Relaxed structures: Fm-3m AgBr(100) on P63/mmc WSe2(0001)

3 cells of AgBr(100) on 5 of WSe2(0001), with [001] along [1-100]; the film is strained by −0.4% and −4.2% in the plane and +2.7% along its normal. The learned potential PET-MAD placed the film on the substrate, for up to three pairs of terminations. DFT then relaxed up to 6 Å on each side of the interface, with the rest of the substrate held and the rest of the film rigid, and the same atoms of each slab alone.

The interface (24 Ag, 24 Br, 40 Se and 20 W atoms), relaxed in r2SCAN+rVV10:
108
Lattice="0 5.7146 0 -8.2483 -2.8573 0 0 0 60.48" pbc="T T F"
Se -6.592 -1.912 6.65
Se -8.242 0.946 6.65
Se -4.942 0.946 6.65
Se -1.643 0.946 6.65
Se -3.293 3.803 6.65
W -8.245 -0.959 8.313
W -4.945 -0.959 8.313
W -6.595 1.898 8.313
W -3.296 1.898 8.313
W -1.646 4.755 8.313
Se -6.595 -1.912 9.974
Se -8.245 0.945 9.974
Se -4.945 0.945 9.974
Se -1.646 0.945 9.974
Se -3.296 3.802 9.974
Se -4.949 -0.952 13.29
Se -6.599 1.905 13.29
Se -3.299 1.905 13.29
Se 0 1.905 13.29
Se -1.65 4.762 13.29
W -6.599 -1.905 14.956
W -4.949 0.952 14.956
W -1.65 0.952 14.956
W -3.299 3.81 14.956
W 0 3.81 14.956
Se -4.949 -0.952 16.622
Se -6.599 1.905 16.622
Se -3.299 1.905 16.622
Se 0 1.905 16.622
Se -1.65 4.762 16.622
Se -6.599 -1.905 19.831
Se -4.949 0.952 19.831
Se -1.65 0.952 19.831
Se -3.299 3.81 19.831
Se 0 3.81 19.831
W -4.949 -0.952 21.497
W -6.599 1.905 21.497
W -3.299 1.905 21.497
W 0 1.905 21.497
W -1.65 4.762 21.497
Se -6.599 -1.905 23.164
Se -4.949 0.952 23.164
Se -1.65 0.952 23.164
Se -3.299 3.81 23.164
Se 0 3.81 23.164
Se -4.949 -0.912 26.403
Se -6.606 1.946 26.401
Se -3.3 1.942 26.412
Se -0.014 1.944 26.405
Se -1.66 4.798 26.415
W -6.606 -1.857 28.061
W -4.957 0.995 28.069
W -1.655 0.986 28.083
W -3.309 3.844 28.081
W -0.005 3.849 28.073
Se -4.963 -0.904 29.733
Se -3.309 1.931 29.746
Se -0.001 1.947 29.737
Se -6.604 1.964 29.727
Se -1.656 4.783 29.749
Ag -1.291 3.608 32.858
Br -6.794 0.594 32.976
Ag -4.044 0.679 32.988
Br -1.298 0.744 32.979
Br -4.043 3.54 32.986
Ag -6.796 -2.274 33.071
Br -6.795 -2.14 35.943
Ag -6.804 0.717 35.91
Br -4.056 0.74 35.917
Ag -1.305 0.775 35.907
Ag -4.037 3.603 35.913
Br -1.294 3.622 35.887
Ag -6.798 -2.102 38.848
Br -6.798 0.755 38.848
Ag -4.048 0.755 38.848
Br -1.299 0.755 38.848
Br -4.048 3.612 38.848
Ag -1.299 3.612 38.848
Br -6.798 -2.102 41.796
Ag -6.798 0.755 41.796
Br -4.048 0.755 41.796
Ag -1.299 0.755 41.796
Ag -4.048 3.612 41.796
Br -1.299 3.612 41.796
Ag -6.798 -2.102 44.743
Br -6.798 0.755 44.743
Ag -4.048 0.755 44.743
Br -1.299 0.755 44.743
Br -4.048 3.612 44.743
Ag -1.299 3.612 44.743
Br -6.798 -2.102 47.69
Ag -6.798 0.755 47.69
Br -4.048 0.755 47.69
Ag -1.299 0.755 47.69
Ag -4.048 3.612 47.69
Br -1.299 3.612 47.69
Br -6.8 0.754 50.559
Br -1.301 0.754 50.559
Br -4.05 3.612 50.559
Ag -6.803 -2.108 50.95
Ag -4.054 0.75 50.95
Ag -1.304 3.607 50.95
Ag -6.796 0.764 53.356
Ag -1.297 0.764 53.356
Ag -4.047 3.622 53.356
Br -6.795 -2.09 53.807
Br -4.046 0.767 53.807
Br -1.296 3.624 53.807

The strained slab of Fm-3m AgBr(100) alone (24 Ag and 24 Br atoms), relaxed in r2SCAN+rVV10:
48
Lattice="0 5.7146 0 -8.2483 -2.8573 0 0 0 34.56" pbc="T T F"
Br -6.281 0.221 6.749
Br -0.784 0.218 6.771
Br -3.533 3.072 6.797
Ag -3.486 0.112 7.394
Ag -6.233 2.99 7.379
Ag -0.73 2.987 7.373
Ag -6.867 0.85 9.493
Ag -1.372 0.843 9.529
Ag -4.112 3.693 9.59
Br -6.855 -2.03 10.012
Br -4.108 0.821 10.02
Br -1.343 3.679 10.017
Ag -6.818 -2.069 12.895
Br -6.818 0.788 12.895
Ag -4.069 0.788 12.895
Br -1.319 0.788 12.895
Br -4.069 3.645 12.895
Ag -1.319 3.645 12.895
Br -6.818 -2.069 15.843
Ag -6.818 0.788 15.843
Br -4.069 0.788 15.843
Ag -1.319 0.788 15.843
Ag -4.069 3.645 15.843
Br -1.319 3.645 15.843
Ag -6.818 -2.069 18.79
Br -6.818 0.788 18.79
Ag -4.069 0.788 18.79
Br -1.319 0.788 18.79
Br -4.069 3.645 18.79
Ag -1.319 3.645 18.79
Br -6.818 -2.069 21.737
Ag -6.818 0.788 21.737
Br -4.069 0.788 21.737
Ag -1.319 0.788 21.737
Ag -4.069 3.645 21.737
Br -1.319 3.645 21.737
Br -6.82 0.788 24.606
Br -1.321 0.788 24.606
Br -4.071 3.645 24.606
Ag -6.824 -2.074 24.997
Ag -4.074 0.783 24.997
Ag -1.325 3.64 24.997
Ag -6.817 0.797 27.403
Ag -1.318 0.797 27.403
Ag -4.067 3.655 27.403
Br -6.816 -2.057 27.854
Br -4.066 0.8 27.854
Br -1.317 3.658 27.854
